Relaxed structures: P63mc GaN(0001)A on P63/mmc GaS(0001)

4 cells of GaN(0001)A on 3 of GaS(0001), with [2-1-10] along [1-100]; the film is strained by −2.6% and −2.6% in the plane and +1.4% along its normal. The learned potential PET-MAD placed the film on the substrate, for up to three pairs of terminations. DFT then relaxed up to 6 Å on each side of the interface, with the rest of the substrate held and the rest of the film rigid, and the same atoms of each slab alone.

The interface (54 Ga, 36 N and 18 S atoms), relaxed in r2SCAN+rVV10:
108
Lattice="0 6.198 0 -5.3676 -3.099 0 0 0 57.6" pbc="T T F"
S -1.789 -1.03 6.741
S -3.578 2.069 6.741
S 0 2.069 6.741
Ga -3.579 -2.063 7.822
Ga -1.789 1.036 7.822
Ga 0 4.135 7.822
Ga -5.366 1.032 10.267
Ga -1.787 1.032 10.267
Ga -3.576 4.131 10.267
S -1.789 -1.033 11.343
S -3.578 2.066 11.343
S 0 2.066 11.343
S -3.578 -2.066 14.495
S -1.789 1.033 14.495
S 0 4.132 14.495
Ga -1.789 -1.033 15.568
Ga -3.578 2.066 15.568
Ga 0 2.066 15.568
Ga -1.789 -1.033 18.005
Ga -3.578 2.066 18.005
Ga 0 2.066 18.005
S -3.578 -2.066 19.079
S -1.789 1.033 19.079
S 0 4.132 19.079
S -1.789 -1.033 22.23
S -3.578 2.066 22.23
S 0 2.066 22.23
Ga -1.763 1.049 23.234
Ga -3.558 4.113 23.287
Ga -0.054 4.123 23.394
Ga -2.377 0.896 25.519
Ga -4.905 0.749 25.795
Ga -3.413 4.028 25.756
S -5.268 -1.389 26.772
S -1.904 -0.803 26.958
S -2.903 2.37 27.212
N -0.399 4.791 27.24
Ga -5.137 -1.527 29.108
Ga -5.183 1.595 29.068
Ga -2.457 -0.025 29.196
Ga -2.451 3.088 29.287
N -4.264 0.044 29.769
N -4.282 3.124 29.845
N -1.537 1.513 29.857
N -1.567 4.64 29.906
Ga -4.261 0.016 31.758
Ga -1.56 1.535 31.806
Ga -4.273 3.107 31.787
Ga -1.572 4.643 31.825
N -5.141 -1.532 32.463
N -2.48 -0.002 32.463
N -5.147 1.552 32.468
N -2.476 3.084 32.46
Ga -5.156 -1.555 34.41
Ga -2.472 -0.005 34.41
Ga -5.156 1.544 34.41
Ga -2.472 3.094 34.41
N -4.262 -0.005 35.094
N -1.578 1.544 35.094
N -4.262 3.094 35.094
N -1.578 4.643 35.094
Ga -4.262 -0.005 37.036
Ga -1.578 1.544 37.036
Ga -4.262 3.094 37.036
Ga -1.578 4.643 37.036
N -5.157 -1.554 37.721
N -2.473 -0.005 37.721
N -5.157 1.545 37.721
N -2.473 3.094 37.721
Ga -5.156 -1.555 39.662
Ga -2.472 -0.005 39.662
Ga -5.156 1.544 39.662
Ga -2.472 3.094 39.662
N -4.262 -0.005 40.347
N -1.578 1.544 40.347
N -4.262 3.094 40.347
N -1.578 4.643 40.347
Ga -4.262 -0.005 42.289
Ga -1.578 1.544 42.289
Ga -4.262 3.094 42.289
Ga -1.578 4.643 42.289
N -5.157 -1.554 42.974
N -2.473 -0.005 42.974
N -5.157 1.545 42.974
N -2.473 3.094 42.974
Ga -5.156 -1.555 44.915
Ga -2.472 -0.005 44.915
Ga -5.156 1.544 44.915
Ga -2.472 3.094 44.915
N -4.262 -0.005 45.6
N -1.578 1.544 45.6
N -4.262 3.094 45.6
N -1.578 4.643 45.6
Ga -4.272 -0.023 47.542
Ga -1.555 1.544 47.542
Ga -4.272 3.113 47.541
Ga -1.578 4.644 47.54
N -5.155 -1.554 48.194
N -2.466 -0.014 48.215
N -5.167 1.545 48.214
N -2.466 3.103 48.215
Ga -4.942 1.542 50.148
Ga -2.578 2.905 50.147
Ga -5.153 -1.556 50.207
Ga -2.574 0.171 50.15
N -4.275 -0.034 50.806
N -1.545 1.541 50.806
N -4.276 3.118 50.806

The strained slab of P63mc GaN(0001)A alone (36 Ga and 36 N atoms), relaxed in r2SCAN+rVV10:
72
Lattice="0 6.198 0 -5.3676 -3.099 0 0 0 36" pbc="T T F"
N -1.189 -0.216 6.508
Ga -2.795 -0.215 7.651
Ga -0.385 1.176 7.651
Ga -0.384 4.591 7.651
N -4.767 -0.215 8.096
Ga -2.977 2.884 8.276
N -2.083 1.336 8.601
N -4.764 2.884 8.601
N -2.083 4.432 8.601
Ga -4.766 -0.214 10.266
Ga -2.074 1.322 10.514
Ga -4.782 2.885 10.514
Ga -2.074 4.448 10.514
N -3.017 -0.214 11.118
N -0.273 1.37 11.118
N -0.273 4.4 11.118
N -2.977 2.885 11.164
Ga -2.976 -0.212 13.073
Ga -0.293 1.337 13.073
Ga -2.976 2.887 13.073
Ga -0.293 4.436 13.073
N -4.766 -0.212 13.757
N -2.083 1.337 13.757
N -4.766 2.887 13.757
N -2.083 4.436 13.757
Ga -4.766 -0.212 15.699
Ga -2.083 1.338 15.699
Ga -4.766 2.887 15.699
Ga -2.083 4.437 15.699
N -2.977 -0.212 16.384
N -0.293 1.338 16.384
N -2.977 2.887 16.384
N -0.293 4.437 16.384
Ga -2.976 -0.212 18.325
Ga -0.293 1.337 18.325
Ga -2.976 2.887 18.325
Ga -0.293 4.436 18.325
N -4.766 -0.212 19.01
N -2.083 1.337 19.01
N -4.766 2.887 19.01
N -2.083 4.436 19.01
Ga -4.766 -0.212 20.952
Ga -2.083 1.338 20.952
Ga -4.766 2.887 20.952
Ga -2.083 4.437 20.952
N -2.977 -0.212 21.637
N -0.293 1.338 21.637
N -2.977 2.887 21.637
N -0.293 4.437 21.637
Ga -2.976 -0.212 23.578
Ga -0.293 1.337 23.578
Ga -2.976 2.887 23.578
Ga -0.293 4.436 23.578
N -4.766 -0.212 24.262
N -2.083 1.337 24.262
N -4.766 2.887 24.262
N -2.083 4.436 24.262
Ga -4.776 -0.23 26.205
Ga -2.059 1.337 26.205
Ga -4.776 2.906 26.204
Ga -2.082 4.437 26.203
N -2.97 -0.221 26.878
N -0.292 1.338 26.857
N -2.97 2.896 26.878
N -0.304 4.437 26.877
Ga -3.078 -0.036 28.813
Ga -3.082 2.698 28.81
Ga -0.079 4.434 28.811
Ga -0.29 1.336 28.87
N -4.779 -0.241 29.469
N -2.049 1.334 29.469
N -4.78 2.911 29.469

The interface (54 Ga, 36 N and 18 S atoms), relaxed in r2SCAN+rVV10:
108
Lattice="0 6.198 0 -5.3676 -3.099 0 0 0 60.48" pbc="T T F"
S -1.789 -1.03 7.196
S -3.578 2.069 7.196
S 0 2.069 7.196
Ga -3.579 -2.063 8.276
Ga -1.789 1.036 8.276
Ga 0 4.135 8.276
Ga -5.366 1.032 10.722
Ga -1.787 1.032 10.722
Ga -3.576 4.131 10.722
S -1.789 -1.033 11.798
S -3.578 2.066 11.798
S 0 2.066 11.798
S -3.578 -2.066 14.949
S -1.789 1.033 14.949
S 0 4.132 14.949
Ga -1.789 -1.033 16.023
Ga -3.578 2.066 16.023
Ga 0 2.066 16.023
Ga -1.789 -1.033 18.46
Ga -3.578 2.066 18.46
Ga 0 2.066 18.46
S -3.578 -2.066 19.533
S -1.789 1.033 19.533
S 0 4.132 19.533
S -1.789 -1.033 22.684
S -3.578 2.066 22.684
S 0 2.066 22.684
Ga -3.579 -2.065 23.738
Ga -1.791 1.033 23.727
Ga -0.001 4.133 23.772
Ga -1.796 1.028 26.135
Ga -3.585 -2.06 26.16
Ga -0.012 4.133 26.233
S -1.819 -1.006 27.263
S -0.022 2.031 27.255
S -3.549 2.075 27.256
Ga -2.801 -0.64 30.087
Ga -0.107 1.062 30.086
Ga -2.941 2.538 30.067
N -4.599 -0.471 30.424
N -1.948 0.99 30.42
N -4.734 2.515 30.413
N -1.894 4.009 30.415
Ga -4.676 2.517 32.349
Ga -4.631 -0.523 32.36
Ga -1.922 4.056 32.354
Ga -1.953 0.987 32.465
N -2.834 -0.582 33.059
N -0.155 1.003 33.059
N -2.872 2.533 33.059
N -0.166 4.085 33.088
Ga -2.852 -0.566 35.007
Ga -0.168 0.984 35.007
Ga -2.852 2.533 35.007
Ga -0.168 4.083 35.007
N -4.641 -0.566 35.691
N -1.958 0.984 35.691
N -4.641 2.533 35.691
N -1.958 4.083 35.691
Ga -4.641 -0.565 37.633
Ga -1.958 0.984 37.633
Ga -4.641 2.534 37.633
Ga -1.958 4.083 37.633
N -2.852 -0.565 38.318
N -0.168 0.984 38.318
N -2.852 2.534 38.318
N -0.168 4.083 38.318
Ga -2.852 -0.566 40.259
Ga -0.168 0.984 40.259
Ga -2.852 2.533 40.259
Ga -0.168 4.083 40.259
N -4.641 -0.566 40.944
N -1.958 0.984 40.944
N -4.641 2.533 40.944
N -1.958 4.083 40.944
Ga -4.641 -0.565 42.886
Ga -1.958 0.984 42.886
Ga -4.641 2.534 42.886
Ga -1.958 4.083 42.886
N -2.852 -0.565 43.571
N -0.168 0.984 43.571
N -2.852 2.534 43.571
N -0.168 4.083 43.571
Ga -2.852 -0.566 45.512
Ga -0.168 0.984 45.512
Ga -2.852 2.533 45.512
Ga -0.168 4.083 45.512
N -4.641 -0.566 46.197
N -1.958 0.984 46.197
N -4.641 2.533 46.197
N -1.958 4.083 46.197
Ga -4.642 -0.567 48.146
Ga -1.959 0.988 48.167
Ga -4.636 2.533 48.167
Ga -1.96 4.078 48.166
N -2.86 -0.566 48.788
N -0.165 0.99 48.793
N -2.852 2.533 48.795
N -0.165 4.075 48.79
Ga -2.827 -0.569 50.783
Ga -0.182 0.96 50.792
Ga -2.854 2.53 50.849
Ga -0.182 4.101 50.789
N -1.96 0.979 51.315
N -4.645 2.53 51.317
N -1.96 4.08 51.315
N -4.641 -0.569 51.414
Ga -4.596 -0.552 53.345

The strained slab of P63mc GaN(0001)A alone (36 Ga and 36 N atoms), relaxed in r2SCAN+rVV10:
72
Lattice="0 6.198 0 -5.3676 -3.099 0 0 0 38.4" pbc="T T F"
Ga -2.894 -0.616 7.586
Ga -0.124 0.982 7.587
Ga -2.897 2.582 7.587
N -4.69 -0.506 7.886
N -1.972 0.983 7.9
N -4.693 2.47 7.886
N -1.903 4.081 7.886
Ga -4.674 -0.535 9.83
Ga -4.674 2.502 9.829
Ga -1.936 4.082 9.83
Ga -1.972 0.984 9.952
N -2.872 -0.576 10.537
N -0.172 0.984 10.537
N -2.872 2.542 10.537
N -0.183 4.082 10.567
Ga -2.866 -0.564 12.489
Ga -0.182 0.985 12.489
Ga -2.866 2.535 12.489
Ga -0.182 4.084 12.489
N -4.656 -0.564 13.173
N -1.972 0.985 13.173
N -4.656 2.534 13.173
N -1.972 4.084 13.173
Ga -4.656 -0.564 15.115
Ga -1.972 0.985 15.115
Ga -4.656 2.535 15.115
Ga -1.972 4.084 15.115
N -2.867 -0.564 15.8
N -0.183 0.985 15.8
N -2.867 2.535 15.8
N -0.183 4.085 15.8
Ga -2.866 -0.564 17.741
Ga -0.182 0.985 17.741
Ga -2.866 2.535 17.741
Ga -0.182 4.084 17.741
N -4.656 -0.564 18.426
N -1.972 0.985 18.426
N -4.656 2.534 18.426
N -1.972 4.084 18.426
Ga -4.656 -0.564 20.368
Ga -1.972 0.985 20.368
Ga -4.656 2.535 20.368
Ga -1.972 4.084 20.368
N -2.867 -0.564 21.053
N -0.183 0.985 21.053
N -2.867 2.535 21.053
N -0.183 4.085 21.053
Ga -2.866 -0.564 22.994
Ga -0.182 0.985 22.994
Ga -2.866 2.535 22.994
Ga -0.182 4.084 22.994
N -4.656 -0.564 23.679
N -1.972 0.985 23.679
N -4.656 2.534 23.679
N -1.972 4.084 23.679
Ga -4.657 -0.566 25.628
Ga -1.974 0.989 25.649
Ga -4.651 2.534 25.649
Ga -1.974 4.079 25.648
N -2.874 -0.565 26.27
N -0.179 0.991 26.275
N -2.866 2.534 26.277
N -0.179 4.077 26.272
Ga -2.842 -0.568 28.265
Ga -0.197 0.961 28.274
Ga -2.869 2.531 28.331
Ga -0.197 4.102 28.271
N -1.975 0.98 28.797
N -4.659 2.531 28.799
N -1.974 4.081 28.797
N -4.655 -0.568 28.896
Ga -4.611 -0.551 30.827
